Relaxed crystal structures

CdI2 (R-3m), relaxed in HSE06+D3:
{"group": "R-3m", "cell": {"a": 4.217, "c": 100.103}, "sites": [["Cd", "3a", 0, 0, 0], ["Cd", "6c", 0, 0, 0.4001], ["Cd", "6c", 0, 0, 0.4667], ["I", "6c", 0, 0, 0.0837], ["I", "6c", 0, 0, 0.1504], ["I", "6c", 0, 0, 0.217], ["I", "6c", 0, 0, 0.2837], ["I", "6c", 0, 0, 0.3504]]}

CdI2 (P-3m1), relaxed in HSE06+D3:
{"group": "P-3m1", "cell": {"a": 4.204, "c": 6.702}, "sites": [["Cd", "1a", 0, 0, 0], ["I", "2d", "1/3", "2/3", 0.2553]]}

Sr2Cd3I10 (P-3m1), relaxed in HSE06+D3:
{"group": "P-3m1", "cell": {"a": 4.407, "c": 33.358}, "sites": [["Cd", "1a", 0, 0, 0], ["Sr", "2c", 0, 0, 0.2022], ["Cd", "2c", 0, 0, 0.4044], ["I", "2d", "1/3", "2/3", 0.0484], ["I", "2d", "2/3", "1/3", 0.144], ["I", "2d", "1/3", "2/3", 0.2604], ["I", "2d", "2/3", "1/3", 0.356], ["I", "2d", "1/3", "2/3", 0.4528]]}

SrCd2I6 (P-3m1), relaxed in HSE06+D3:
{"group": "P-3m1", "cell": {"a": 4.327, "c": 20.293}, "sites": [["Sr", "1a", 0, 0, 0], ["Cd", "2c", 0, 0, 0.3393], ["I", "2d", "1/3", "2/3", 0.0979], ["I", "2d", "2/3", "1/3", 0.2577], ["I", "2d", "1/3", "2/3", 0.4208]]}

LiCdI3 (P3m1), relaxed in HSE06+D3:
{"group": "P3m1", "cell": {"a": 4.289, "c": 10.2}, "sites": [["Cd", "1a", 0, 0, 0], ["I", "1b", "1/3", "2/3", 0.1695], ["I", "1c", "2/3", "1/3", 0.8428], ["Li", "1b", "1/3", "2/3", 0.4474], ["I", "1a", 0, 0, 0.5241]]}

BaCd2I6 (P-3m1), relaxed in HSE06+D3:
{"group": "P-3m1", "cell": {"a": 4.392, "c": 20.406}, "sites": [["Ba", "1a", 0, 0, 0], ["Cd", "2c", 0, 0, 0.3424], ["I", "2d", "1/3", "2/3", 0.106], ["I", "2d", "2/3", "1/3", 0.2627], ["I", "2d", "1/3", "2/3", 0.422]]}

Sr2Cd3I10 (R-3m), relaxed in HSE06+D3:
{"group": "R-3m", "cell": {"a": 4.364, "c": 101.483}, "sites": [["Cd", "3a", 0, 0, 0], ["Sr", "6c", 0, 0, 0.4009], ["Cd", "6c", 0, 0, 0.4682], ["I", "6c", 0, 0, 0.0869], ["I", "6c", 0, 0, 0.151], ["I", "6c", 0, 0, 0.2147], ["I", "6c", 0, 0, 0.2852], ["I", "6c", 0, 0, 0.3495]]}

Sr2Cd3I10 (C2/m), relaxed in HSE06+D3:
{"group": "C2/m", "cell": {"a": 7.614, "b": 21.759, "c": 6.846, "beta": 90.39}, "sites": [["Cd", "2a", 0, 0, 0], ["Cd", "4g", 0, 0.1992, 0], ["Sr", "4g", 0, 0.3971, 0], ["I", "4i", 0.3174, 0, 0.269], ["I", "8j", 0.3201, 0.2085, 0.2561], ["I", "8j", 0.3564, 0.4005, 0.2538]]}

Sr2Cd3I10 (C2/m), relaxed in HSE06+D3:
{"group": "C2/m", "cell": {"a": 13.677, "b": 4.379, "c": 17.852, "beta": 93.46}, "sites": [["Cd", "2a", 0, 0, 0], ["Cd", "4i", 0.5283, 0, 0.8012], ["Sr", "4i", 0.7592, 0, 0.6283], ["I", "4i", 0.6325, 0, 0.9497], ["I", "4i", 0.8985, 0, 0.8518], ["I", "4i", 0.1766, 0, 0.7613], ["I", "4i", 0.442, 0, 0.6531], ["I", "4i", 0.1349, 0, 0.5334]]}
